Relaxed structures: amorphous SiO2/HfO2 with an oxide layer of 75% Ac and 25% Ti

Each slab has the added oxide between SiO2 below and HfO2 above. Learned potentials melted, quenched and relaxed it. DFT then relaxed only its middle, for up to 12 steps.

A slab (Ac6Hf24O109Si24Ti2), relaxed in r2SCAN:
165
Lattice="10.5 0 0 0 10.5 0 0 0 29" pbc="T T F"
O 7.008 1.477 5.007
O 7.602 4.289 5.04
O 7.91 9.407 5.093
O 3.692 1.853 5.208
O 3.615 4.779 5.308
O 8.846 6.849 5.266
O 2.352 7.379 5.383
O 5.194 10.15 5.412
O 0.074 8.82 5.616
O 2.514 9.981 5.71
Si 6.789 10.482 5.652
Si 7.038 2.917 5.777
Si 9.007 8.393 5.819
Si 7.943 5.652 5.913
Si 3.836 0.393 5.962
Si 3.943 3.288 5.962
Si 2.973 6.073 6.13
Si 1.629 8.667 6.104
O 6.534 6.389 6.225
O 5.534 3.272 6.318
O 8.116 2.613 6.943
O 1.665 5.462 6.882
O 4.109 6.675 7.136
O 2.869 3.189 7.192
O 8.678 5.124 7.277
O 6.96 10.434 7.273
O 8.649 8.45 7.417
O 0.127 3.354 7.495
O 3.984 0.674 7.567
Si 5.672 6.67 7.556
Si 1.584 4.051 7.66
O 1.655 8.47 7.73
Si 9.042 3.619 7.791
Si 7.398 9.168 8.193
O 6.181 8.06 8.252
O 5.913 5.393 8.524
Si 3.636 0.657 9.135
O 8.613 3.547 9.343
O 1.865 4.331 9.302
Si 1.534 8.856 9.276
O 2.447 10.14 9.444
O 3.059 2.092 9.498
O 0.053 9.288 9.721
O 7.944 9.476 9.683
Si 5.476 5.337 10.07
O 2.077 7.56 10.121
O 4.829 0.319 10.178
Si 2.937 3.471 10.245
O 4.409 4.147 10.377
O 4.729 6.714 10.426
Si 9.221 9.036 10.62
Si 7.99 3.8 10.852
O 6.849 5.053 10.886
Si 3.4 7.336 11.161
O 9.279 7.521 11.182
O 3.806 8.829 11.51
O 7.196 2.641 11.596
Ac 0.527 5.752 11.64
O 2.316 3.267 11.724
Si 4.342 10.33 11.678
O 9.268 4.147 11.771
O 3.028 0.687 12.122
O 9.21 9.837 12.066
O 2.828 6.312 12.221
O 5.636 10.336 12.674
Si 2.68 2.089 12.93
O 7.148 8.102 13.192
Ti 8.979 8.266 13.219
Ac 8.949 1.919 13.373
Ac 5.75 4.016 13.405
O 4.091 2.389 13.602
O 10.235 6.874 13.581
Si 6.024 9.151 13.755
O 1.387 2.096 13.868
O 4.621 8.34 13.878
O 6.857 2.355 14.503
O 9.247 8.818 14.897
O 9.537 3.852 15.022
O 7.125 5.19 15.039
O 1.928 8.348 15.018
Si 3.56 8.255 15.119
O 6.535 9.693 15.188
O 9.675 0.946 15.339
Hf 0.313 7.089 15.536
O 3.505 3.706 15.705
O 4.095 6.806 15.658
Si 8.487 4.766 15.838
O 3.788 9.679 15.901
Ac 5.274 1.268 16.016
O 1.5 5.584 15.972
Ac 0.986 2.9 16.233
O 9.107 6.262 16.198
Ti 3.377 5.219 16.532
Ac 6.494 7.074 16.636
Hf 9.092 10.155 16.617
O 0.167 8.53 17.127
Hf 1.986 9.698 17.087
O 8.142 4.208 17.331
O 2.822 1.05 17.448
O 5.149 5.14 17.373
O 0.146 0.634 17.604
O 7.798 0.772 17.634
O 2.843 8.028 17.618
O 8.296 8.404 18.145
O 2.795 4.545 18.184
O 5.306 1.406 18.484
O 5.376 8.072 18.684
O 10.497 4.5 18.774
Hf 10.408 8.103 19.198
O 1.562 9.62 19.171
Hf 8.492 4.588 19.262
Hf 5.241 4.689 19.285
O 6.884 5.968 19.294
Hf 3.48 1.296 19.359
Hf 7.107 1.307 19.414
Hf 0.147 1.075 19.542
Hf 3.401 8.089 19.468
O 1.61 2.371 19.57
O 6.794 3.38 19.575
O 1.472 6.823 19.613
Hf 1.659 4.775 19.706
Hf 7.085 8.168 19.713
O 9.212 2.467 19.892
O 9.289 6.573 20.023
O 4.133 3.081 20.097
O 4.089 6.221 20.092
O 9.635 9.819 20.072
O 3.968 9.962 20.082
O 6.743 10.024 20.11
O 2.765 1.149 21.679
O 8.015 1.132 21.678
O 2.766 4.643 21.672
O 8.015 4.633 21.673
O 8.015 8.136 21.677
O 2.765 8.152 21.676
O 0.044 1.143 21.874
O 5.294 1.141 21.872
O 0.044 4.64 21.874
O 5.294 4.64 21.868
O 0.042 8.145 21.876
O 5.294 8.144 21.87
Hf 4.179 2.891 22.157
Hf 9.43 2.89 22.16
Hf 4.182 6.392 22.154
Hf 9.432 6.389 22.159
Hf 4.178 9.893 22.161
Hf 9.428 9.892 22.163
Hf 1.515 1.145 23.266
Hf 6.764 1.135 23.263
Hf 1.52 4.643 23.261
Hf 6.767 4.635 23.258
Hf 1.517 8.146 23.263
Hf 6.765 8.136 23.261
O 2.813 2.898 23.634
O 8.059 2.884 23.631
O 2.815 6.396 23.627
O 8.064 6.38 23.631
O 2.81 9.897 23.636
O 8.059 9.881 23.637
O 0.369 2.895 23.69
O 5.618 2.889 23.685
O 0.375 6.395 23.685
O 5.622 6.389 23.682
O 0.367 9.897 23.692
O 5.617 9.889 23.689

A slab (Ac6Hf24O109Si24Ti2), relaxed in r2SCAN:
165
Lattice="10.5 0 0 0 10.5 0 0 0 30" pbc="T T F"
O 9.705 2.914 5.437
O 0.666 5.363 5.355
O 2.442 7.147 5.725
O 4.953 0.424 5.796
O 10.183 0.298 5.864
O 7.594 1.298 5.875
O 0.193 8.203 5.961
O 2.316 9.972 5.962
Si 9.18 1.547 6.214
Si 10.303 4.247 6.171
O 4.221 5.457 6.203
Si 0.956 6.766 6.178
O 5.508 2.968 6.331
O 4.506 8.368 6.424
Si 0.749 9.684 6.427
Si 6.073 1.426 6.478
O 6.653 5.391 6.469
Si 3.874 9.891 6.499
O 9.153 5.271 6.63
Si 3.725 6.947 6.661
Si 5.353 4.503 6.848
O 0.578 3.699 7.492
Si 7.882 5.614 7.474
O 9.308 1.839 7.812
O 0.909 6.389 7.778
O 6.154 0.969 8.044
O 7.91 7.113 8.125
O 0.769 9.697 8.061
O 3.804 10.355 8.063
O 3.369 6.848 8.257
O 5.13 4.514 8.469
Si 10.492 2.656 8.588
O 7.689 4.542 8.695
Si 4.909 0.551 9.012
O 1.204 1.643 8.965
Si 2.011 6.292 8.963
Si 0.793 0.111 9.36
Si 6.326 4.574 9.589
O 4.217 1.856 9.661
O 2.057 4.903 9.773
Si 7.77 7.027 9.813
O 9.802 0.014 9.97
O 9.868 3.202 9.972
O 5.557 10.089 10.092
O 6.465 6.063 10.24
O 1.842 7.463 10.176
O 9.14 6.524 10.421
O 1.75 10.078 10.534
O 7.412 8.411 10.6
O 6.138 3.355 10.655
Si 4.721 2.59 11.015
Si 2.245 8.682 11.198
Si 6.678 9.707 11.174
Si 2.31 4.438 11.34
O 7.718 0.416 11.374
Si 9.302 0.136 11.5
Si 10.268 2.952 11.515
O 3.806 3.842 11.468
O 3.764 9.101 11.578
O 1.348 3.18 11.671
O 4.685 1.363 12.089
O 10.013 1.472 12.124
O 1.999 5.637 12.347
O 9.419 3.992 12.416
Ac 10.155 6.855 12.461
O 9.672 9.449 12.492
Si 4.414 10.288 12.53
O 5.917 9.607 12.631
O 1.641 8.356 12.67
O 3.589 10.365 13.908
Si 9.134 3.848 14.039
Ac 3.428 6.53 14.213
O 9.192 5.447 14.408
Ac 0.756 10.008 14.409
O 7.774 3.189 14.539
O 10.331 3.019 14.796
O 3.356 4.404 14.763
O 10.143 8.062 14.836
O 1.274 6.184 15.731
O 5.226 7.779 15.755
Hf 9.543 6.622 16.015
O 2.493 8.725 16.013
Ac 1.769 3.714 16.128
Ac 4.608 10.105 16.096
O 7.806 7.483 16.338
Ac 8.412 2.413 16.66
O 10.129 0.424 16.766
Si 6.306 7.346 16.889
O 6.627 0.676 17.154
O 9.875 4.714 17.204
Hf 1.88 7.335 17.241
O 3.203 5.766 17.365
O 6.098 5.83 17.396
O 2.948 0.969 17.479
O 10.438 7.23 17.819
O 6.048 8.355 18.219
Hf 10.15 10.294 18.588
O 7.705 3.682 18.748
O 1.539 9.194 18.709
O 1.565 3.991 18.812
O 8.49 9.113 18.849
O 4.751 3.927 18.919
Hf 6.829 10.366 18.913
Ti 2.825 0.216 19.036
Hf 10.285 5.441 19.02
Ti 3.272 5.175 19.052
O 4.601 10.046 19.093
O 8.688 1.153 19.17
O 8.37 6.137 19.169
Hf 6.472 5.36 19.253
O 1.779 6.479 19.369
O 0.935 1.12 19.493
O 4.402 6.448 19.709
O 6.374 1.507 20.186
Hf 8.121 2.692 20.344
Hf 4.993 8.263 20.328
O 3.205 1.562 20.359
Hf 1.456 2.796 20.409
Hf 8.391 7.792 20.418
Hf 4.826 2.727 20.494
Hf 1.227 8.081 20.504
O 10.045 3.744 20.637
O 10.161 6.761 20.732
O 6.583 6.879 20.672
O 10.155 9.338 20.842
O 3.085 4.082 20.936
O 3.076 9.003 20.909
O 6.674 9.362 20.866
O 6.532 4.01 20.969
O 1.351 8.118 22.544
O 8.345 8.118 22.548
O 1.343 2.867 22.562
O 4.846 2.865 22.557
O 8.344 2.869 22.557
O 4.846 8.116 22.555
O 1.349 0.148 22.741
O 8.347 0.146 22.748
O 1.351 5.393 22.746
O 4.848 5.392 22.747
O 8.348 5.396 22.745
O 4.85 0.144 22.754
Hf 3.099 4.277 23.041
Hf 6.598 4.279 23.036
Hf 10.097 4.281 23.042
Hf 3.097 9.53 23.033
Hf 6.599 9.53 23.038
Hf 10.098 9.533 23.027
Hf 1.347 1.612 24.142
Hf 4.849 1.615 24.143
Hf 8.348 1.617 24.141
Hf 1.351 6.87 24.13
Hf 4.849 6.863 24.138
Hf 8.349 6.868 24.133
O 3.098 2.909 24.517
O 6.596 2.91 24.512
O 10.091 2.913 24.519
O 3.093 8.161 24.508
O 6.601 8.158 24.51
O 10.099 8.164 24.498
O 3.094 0.467 24.561
O 6.601 0.467 24.569
O 10.1 0.469 24.558
O 3.1 5.719 24.562
O 6.599 5.717 24.561
O 10.1 5.724 24.56

A slab (Ac6Hf24O109Si24Ti2), relaxed in r2SCAN:
165
Lattice="10.5 0 0 0 10.5 0 0 0 30" pbc="T T F"
O 9.567 7.525 5.242
O 6.724 8.22 5.221
O 1.742 6.793 5.698
O 4.538 7.1 5.742
Si 8.147 7.855 6.01
Si 0.199 6.823 6.221
Si 5.357 8.448 6.159
O 7.968 3.675 6.391
O 10.166 5.298 6.47
Si 3.17 6.574 6.47
O 4.016 9.436 6.501
O 6.979 1.038 6.683
O 5.403 3.307 6.671
O 3.407 5.007 6.722
O 8.493 9.266 6.792
O 7.877 6.436 6.855
Si 6.842 2.643 7.019
Si 8.683 5.002 7.076
O 6.141 8.973 7.516
Si 7.304 10.127 7.504
Si 4.506 4.257 7.638
O 0.11 7.643 7.622
O 3.148 7.397 7.875
Si 3.329 9.028 7.95
O 1.824 9.548 8.199
O 6.963 2.756 8.629
O 3.683 3.305 8.649
O 8.854 4.557 8.65
O 5.345 5.358 8.551
Si 0.592 8.653 8.786
O 7.638 0.006 9.03
O 9.391 1.949 9.276
O 4.172 9.455 9.265
O 10.077 9.801 9.27
Si 8.345 3.195 9.383
Si 9.03 0.423 9.723
O 2.019 5.136 9.651
Si 3.038 3.91 10.013
O 1.16 7.711 9.984
Si 5.023 5.771 10.113
O 3.795 6.83 10.355
Si 2.158 6.539 10.498
O 4.366 4.451 10.81
O 6.331 6.286 10.891
Si 3.967 9.855 10.851
O 2.789 0.504 10.964
O 2.274 2.961 11.035
O 8.122 3.271 10.989
O 5.38 0.041 11.35
O 8.771 0.6 11.309
O 3.536 8.794 11.949
Si 2.743 1.741 11.989
Si 8.293 2.001 12.012
O 1.809 6.251 12.05
Si 6.854 6.268 12.454
Si 5.503 0.902 12.719
O 6.878 1.75 12.705
O 4.188 1.891 12.725
O 8.393 5.956 12.653
O 9.504 2.367 13.04
O 5.841 5.106 13.135
O 1.636 1.794 13.175
O 6.416 7.596 13.276
Ac 3.865 7.057 13.379
Ac 10.464 5.727 13.627
Si 0.19 1.588 13.863
O 10.487 0.001 13.975
O 5.544 0.033 14.087
O 9.928 7.981 14.43
Si 5.971 4.523 14.666
O 7.237 3.567 14.809
O 1.93 6.445 14.925
Si 10.372 9.371 15.146
O 0.154 2.311 15.31
O 4.593 3.96 15.325
O 3.659 8.468 15.427
Ac 7.628 7.793 15.463
O 6.017 5.918 15.622
Hf 4.829 9.978 15.835
O 8.966 5.624 16.022
O 1.194 9.267 16.113
O 9.171 9.787 16.168
Ti 2.182 7.451 16.348
O 3.797 0.833 16.598
Ac 8.423 2.811 16.574
Ac 1.97 2.084 17.005
O 6.31 9.377 17.027
Hf 4.778 5.033 17.099
O 3.498 6.551 17.153
O 0.389 6.97 17.23
Si 9.895 5.717 17.331
O 10.486 4.187 17.544
O 6.682 4.091 17.649
O 3.223 3.896 17.744
Ac 10.307 9.305 18.436
O 9.13 5.731 18.849
O 8.234 8.091 18.822
O 8.198 0.413 18.942
O 1.917 0.369 19.005
O 1.936 8.16 19.025
O 4.982 8.171 19.129
O 5.003 0.224 19.247
O 5 5.439 19.244
Hf 6.697 9.401 19.168
O 4.986 2.997 19.455
O 1.503 5.408 19.472
O 1.164 2.923 19.601
O 8.788 3.135 19.58
Hf 6.686 4.048 19.642
Ti 10.364 4.32 19.599
Hf 3.417 9.385 19.575
Hf 3.19 4.13 19.755
Hf 8.554 6.937 20.579
Hf 8.391 1.373 20.684
Hf 5.098 6.885 20.727
Hf 1.622 6.971 20.705
O 10.305 7.896 20.702
Hf 1.634 1.343 20.759
Hf 5.045 1.509 20.781
O 6.82 8.009 20.872
O 10.267 0.539 21.08
O 3.22 2.621 21.091
O 6.795 2.613 21.068
O 6.905 5.484 21.072
O 3.372 8.024 21.108
O 3.283 0.12 21.235
O 6.794 0.113 21.15
O 10.091 5.239 21.188
O 3.358 5.504 21.244
O 1.538 1.338 22.868
O 5.05 1.339 22.865
O 8.543 1.345 22.865
O 1.547 6.587 22.86
O 5.042 6.59 22.863
O 8.542 6.592 22.86
O 1.544 4.058 23.056
O 5.043 4.06 23.053
O 8.543 4.065 23.06
O 1.541 9.31 23.058
O 5.042 9.312 23.062
O 8.542 9.315 23.056
Hf 3.293 5.176 23.343
Hf 6.792 5.178 23.343
Hf 10.294 5.176 23.343
Hf 3.292 10.424 23.348
Hf 10.292 10.43 23.349
Hf 6.792 10.43 23.35
Hf 5.044 2.592 24.447
Hf 1.541 7.838 24.446
Hf 5.042 7.839 24.449
Hf 8.541 7.842 24.445
Hf 1.542 2.591 24.451
Hf 8.543 2.592 24.452
O 3.295 1.295 24.818
O 6.797 1.297 24.826
O 10.29 1.296 24.826
O 3.293 6.543 24.818
O 6.791 6.546 24.817
O 10.295 6.546 24.814
O 3.293 3.737 24.873
O 6.79 3.74 24.872
O 10.294 3.74 24.875
O 3.289 8.986 24.877
O 6.792 8.988 24.875
O 10.29 8.987 24.873

A slab (Ac6Hf24O109Si24Ti2), relaxed in r2SCAN:
165
Lattice="10.5 0 0 0 10.5 0 0 0 30" pbc="T T F"
O 8.241 4.316 5.358
O 5.349 4.508 5.49
O 0.232 5.026 5.477
O 10.277 2.437 5.88
O 2.716 5.594 5.891
O 0.695 7.567 5.948
Si 9.689 3.949 6.064
O 0.072 10.287 6.126
Si 6.854 4.629 6.173
O 8.18 1.117 6.32
Si 1.188 6.043 6.295
O 2.595 9.152 6.307
Si 3.985 4.705 6.416
O 5.634 1.477 6.54
Si 0.996 9.025 6.614
Si 9.772 1.103 6.678
O 3.477 3.138 6.655
O 6.851 6.189 6.683
O 5.046 8.304 7.119
Si 7.044 1.832 7.235
O 6.988 3.467 7.324
Si 4.295 1.884 7.352
Si 3.743 9.258 7.456
Si 5.669 6.847 7.622
O 3.729 0.395 7.669
O 9.613 4.097 7.691
O 4.532 5.652 7.667
O 0.929 5.877 7.906
O 0.747 9.041 8.225
O 9.845 1.242 8.329
O 7.288 1.22 8.731
O 4.702 2.615 8.736
Si 10.188 5.199 8.729
O 3.22 8.6 8.849
O 8.338 9.147 8.929
O 8.946 6.193 9.014
O 6.398 7.083 9.047
Si 8.662 0.318 9.153
Si 7.967 7.54 9.414
Si 1.699 8.791 9.515
O 0.247 4.313 9.935
O 1.253 7.38 10.229
Si 4.354 2.747 10.313
O 2.842 3.351 10.282
O 1.397 10.122 10.452
O 9.335 0.473 10.633
Si 1.403 3.704 10.883
O 4.333 1.27 10.988
O 8.004 7.623 11.019
O 5.379 3.723 11.13
Si 0.35 0.599 11.291
O 0.782 2.259 11.452
Si 1.074 6.571 11.653
O 1.68 5.045 11.812
O 7.555 5.162 11.92
O 10.014 6.374 12.029
Si 8.375 6.551 12.194
O 3.781 9.476 12.31
Si 4.273 0.55 12.441
Si 6.309 4.209 12.391
O 1.829 7.608 12.62
O 0.286 0.14 12.82
O 5.811 0.446 13.041
O 6.99 2.893 13.092
Si 2.994 8.483 13.319
O 3.367 1.332 13.502
O 5.493 4.966 13.566
O 8.159 7.226 13.614
Si 6.897 1.404 13.805
O 8.373 0.811 13.899
O 3.903 7.423 14.152
Ac 0.133 2.104 14.385
Ac 9.504 8.987 14.37
O 2.27 9.339 14.519
O 1.447 4.268 14.778
O 9.238 4.248 15.036
Ti 4.603 5.824 15.026
O 0.526 7.127 15.034
O 6.271 1.709 15.293
Ti 0.153 5.389 15.367
Ac 3.968 0.796 15.741
O 4.391 3.961 15.842
Ac 7.069 3.926 16.005
O 5.954 6.225 16.05
Hf 2.335 8 16.071
O 3.071 6.102 16.22
O 1.986 2.112 16.325
O 9.483 1.212 16.518
O 8.173 9.284 16.451
Hf 2.536 4.113 16.566
O 3.938 8.984 16.66
O 0.891 8.979 17.039
O 0.666 5.219 17.085
Si 8.537 0.128 17.259
Ac 6.015 8.428 17.849
O 7.146 0.621 17.957
Ac 0.769 1.613 18.531
O 7.205 3.495 18.645
O 2.165 3.825 18.575
O 9.453 10.215 18.638
O 4.536 0.396 18.682
O 7.274 6.514 18.689
O 4.634 6.59 18.848
O 4.722 3.452 18.899
O 9.947 3.608 18.947
O 9.832 6.884 18.922
Hf 0.476 8.587 18.935
O 1.885 7.146 19.11
Hf 5.927 1.806 19.176
Hf 0.655 5.271 19.231
Hf 6 5.122 19.342
O 1.784 9.93 19.582
O 7.378 8.767 20.182
Hf 3.459 0.077 20.395
O 2.283 1.808 20.42
Hf 8.626 3.397 20.407
Hf 3.278 3.496 20.397
Hf 3.425 6.844 20.388
Hf 8.429 6.93 20.363
O 7.378 1.605 20.525
Hf 8.52 10.383 20.525
O 2.123 5.17 20.691
O 9.848 1.64 20.844
O 7.369 5.11 20.796
O 4.263 8.692 20.802
O 4.767 1.737 20.912
O 4.674 5.173 20.936
O 9.883 5.216 20.898
O 9.906 8.735 20.854
O 3.482 3.448 22.547
O 8.731 3.442 22.548
O 3.481 6.943 22.547
O 8.73 6.945 22.547
O 3.48 10.442 22.546
O 8.73 10.444 22.548
O 0.761 3.443 22.743
O 6.009 3.443 22.745
O 0.759 6.939 22.744
O 6.009 6.945 22.742
O 0.757 10.442 22.744
O 6.01 10.444 22.744
Hf 4.898 1.693 23.028
Hf 10.146 1.693 23.03
Hf 4.896 5.194 23.03
Hf 10.146 5.19 23.03
Hf 4.896 8.694 23.029
Hf 10.145 8.69 23.029
Hf 2.233 3.442 24.134
Hf 7.483 3.443 24.134
Hf 2.233 6.94 24.134
Hf 7.482 6.943 24.133
Hf 2.232 10.441 24.131
Hf 7.484 10.443 24.135
O 3.53 1.694 24.499
O 8.78 1.696 24.505
O 3.529 5.196 24.506
O 8.777 5.194 24.502
O 3.53 8.693 24.504
O 8.781 8.693 24.506
O 1.088 1.693 24.556
O 6.338 1.692 24.559
O 1.086 5.191 24.56
O 6.336 5.194 24.557
O 1.089 8.691 24.554
O 6.338 8.695 24.556

A slab (Ac6Hf24O109Si24Ti2), relaxed in r2SCAN:
165
Lattice="10.5 0 0 0 10.5 0 0 0 30" pbc="T T F"
O 6.974 1.133 5.394
O 1.548 0.157 5.618
O 4.211 0.313 5.574
O 9.504 0.503 5.584
O 8.792 3.213 5.583
Si 8.408 1.641 5.982
O 10.424 8.464 6.112
Si 5.689 0.572 6.244
O 9.564 5.928 6.232
Si 2.854 0.858 6.29
Si 0.152 10.073 6.277
O 3.076 2.492 6.365
Si 8.686 4.574 6.529
O 7.142 5.053 6.51
O 6.045 9.573 6.739
Si 9.586 7.378 7.009
O 4.683 4.481 7.127
O 8.088 7.968 7.108
O 5.433 1.809 7.281
Si 4.251 2.934 7.427
O 8.391 1.663 7.617
Si 5.97 5.375 7.574
O 5.741 6.997 7.653
Si 6.633 8.383 7.651
O 2.651 0.529 7.9
O 0.215 10.229 7.913
O 0.504 2.255 7.955
O 9.149 4.119 8.023
Si 9.465 2.589 8.419
Si 1.196 0.878 8.534
O 10.138 7.206 8.542
O 3.826 2.789 8.966
O 6.43 4.784 9.01
O 6.766 9.087 9.094
O 6.149 1.133 10.095
O 9.642 2.554 10.053
Si 0.127 7.426 10.068
O 1.078 0.856 10.227
O 1.128 8.737 10.185
Si 3.427 3.35 10.408
Si 6.46 10.034 10.384
O 4.165 4.776 10.533
Si 5.846 4.953 10.535
O 1.801 3.339 10.565
O 0.976 6.234 10.799
Si 0.53 2.384 10.881
O 9.274 7.752 10.876
O 7.956 10.119 11.028
O 6.404 3.576 11.238
O 6.106 6.345 11.196
O 5.289 9.485 11.306
Si 5.79 2.082 11.362
Si 1.126 9.834 11.373
O 4.112 2.292 11.459
Si 8.82 9.005 11.789
O 10.201 9.855 12.12
O 2.431 10.066 12.184
O 0.299 2.239 12.445
Si 1.248 6.026 12.43
Ac 4.598 7.57 12.505
O 6.175 1.452 12.776
O 0.341 4.759 12.863
O 2.779 5.722 12.943
O 7.891 8.406 12.953
O 0.818 7.443 13.098
Si 0.612 3.374 13.649
Ac 3.969 0.654 13.739
O 7.764 4.96 13.775
O 5.292 5.777 14.129
O 2.13 3.194 14.203
Ac 7.652 2.71 14.376
Si 7.276 8.743 14.433
O 5.737 9.258 14.362
O 4.888 3.106 14.83
Hf 3.565 4.828 14.832
Si 6.823 5.75 14.77
O 2.901 8.64 14.839
O 10.11 3.088 14.865
Ti 1.303 7.782 14.878
O 8.383 9.796 14.986
O 0.552 0.215 15.129
O 7.239 7.287 15.183
O 1.531 6.153 15.495
Si 9.806 9.951 15.806
O 6.874 4.813 16.139
O 10.395 8.413 16.059
O 3.629 0.892 16.289
O 4.035 6.296 16.266
O 6.755 1.665 16.376
Ac 1.172 2.045 16.538
Hf 4.919 2.373 16.748
O 3.234 3.822 16.657
Ac 4.161 8.85 16.982
O 9.351 0.395 17.053
O 6.606 9.446 17.486
Ti 7.225 4.733 18.001
Hf 3.799 5.355 17.95
Ac 0.077 6.587 18.029
Hf 7.532 0.697 18.148
O 5.349 3.96 18.084
O 8.087 6.304 18.07
O 8.386 3.364 18.294
O 2.267 7.818 18.333
O 1.96 5.17 18.609
O 5.359 6.93 18.623
O 5.701 1.582 18.718
Hf 7.275 8.092 18.826
O 9.274 8.498 18.835
O 2.029 2.453 18.894
O 9.166 1.117 19.539
O 3.278 10.106 19.474
O 7.446 9.887 19.843
O 10.396 4.623 19.918
O 6.736 4.771 19.933
Hf 5.522 3.047 20.096
O 4.014 4.753 20.136
Hf 9.132 3.019 20.223
Hf 1.781 4.043 20.237
Hf 2.185 8.493 20.19
Hf 2.269 1.058 20.281
O 0.834 10.189 20.311
Hf 9.404 9.659 20.428
Hf 5.442 6.254 20.538
O 7.106 7.392 20.763
O 0.395 7.714 20.786
O 3.783 2.274 20.899
O 0.542 2.388 20.917
O 7.281 2.434 20.887
O 3.794 7.449 20.882
O 2.085 3.712 22.482
O 5.596 3.71 22.485
O 9.092 3.712 22.485
O 2.088 8.96 22.477
O 5.596 8.96 22.479
O 9.091 8.961 22.478
O 2.087 1.183 22.677
O 5.593 1.183 22.674
O 9.089 1.184 22.68
O 2.091 6.432 22.678
O 5.589 6.431 22.674
O 9.088 6.431 22.678
Hf 0.338 2.299 22.969
Hf 3.839 2.297 22.961
Hf 7.341 2.301 22.967
Hf 0.338 7.546 22.959
Hf 3.84 7.547 22.962
Hf 7.34 7.548 22.96
Hf 2.088 4.961 24.069
Hf 5.589 4.963 24.068
Hf 9.088 4.961 24.071
Hf 2.088 10.208 24.064
Hf 5.591 10.212 24.064
Hf 9.089 10.209 24.065
O 0.341 3.665 24.445
O 3.836 3.666 24.433
O 7.344 3.666 24.444
O 0.342 8.912 24.434
O 3.84 8.915 24.433
O 7.342 8.915 24.435
O 0.338 0.854 24.495
O 3.84 0.856 24.487
O 7.339 0.858 24.494
O 0.338 6.108 24.492
O 3.841 6.108 24.495
O 7.335 6.11 24.492
